Computed properties of Ti4W5 (P-3m1)

This crystal was modelled from Ta4W5 (P-3m1; itself a constructed crystal) by replacing Ta by Ti.

The geometry is from r2SCAN (our DFT code, 500 eV cutoff) under symmetry constraints. Values from PBEsol (our DFT code), the machine-learned potential PET-OMAD-S and MS-B86bl (VASP) follow a separate relaxation.

Computing times, on virtual CPUs of a shared AMD EPYC server
Method | k-points | One run
r2SCAN (our DFT code) | 8×8×4 | 42 s on 1 CPU
PBEsol (our DFT code) | 8×8×4 | 22 s on 1 CPU
MS-B86bl (VASP) | 8×8×4 | not given
PET-OMAD-S | n/a | under 1 s on 1 CPU
One run is the wall time to compute the 9-atom cell from scratch, at fixed geometry with those k-points, plus any analysis of its bands, orbitals and charges, which differs between methods.

r2SCAN: This metal's shear constants change too much with the k-mesh or smearing to give. MS-B86bl is a meta-GGA “made simple”, meant for molecules on metals. The density of states is a broadened average over interpolated bands, and can be 20% or more from the value at the Fermi level itself.

The crystal is trigonal (P-3m1). Its primitive cell in POSCAR format:
Ti4W5
1.0
4.5412 0 0
-2.2706 3.9328 0
0 0 8.0683
Ti W
4 5
Direct
0 0 0.322
0 0 0.678
0.3333 0.6667 0.1106
0.6667 0.3333 0.8894
0 0 0
0.3333 0.6667 0.456
0.6667 0.3333 0.544
0.3333 0.6667 0.7737
0.6667 0.3333 0.2263

At 0 K, PBEsol finds no imaginary vibration at the zone centre. In r2SCAN it is unstable against its elements.

Property | r2SCAN | PBEsol | PET-OMAD-S | MS-B86bl
Formation energy (eV/atom) | 0.040 | 0.008 | 0.011 | 0.026
Volume per atom (Å³) | 16.01 | 15.60 | 15.60 | 15.92
Bulk modulus (GPa) | 198 | 205 | 186 | n/a
Density of states at E_F (states/eV per atom) | 1.18 | 1.33 | n/a | 1.30
Highest phonon at Γ (cm⁻¹) | n/a | 251 | 255 | n/a

It has no band gap in r2SCAN, and the states at the Fermi level are mainly Ti d and W d.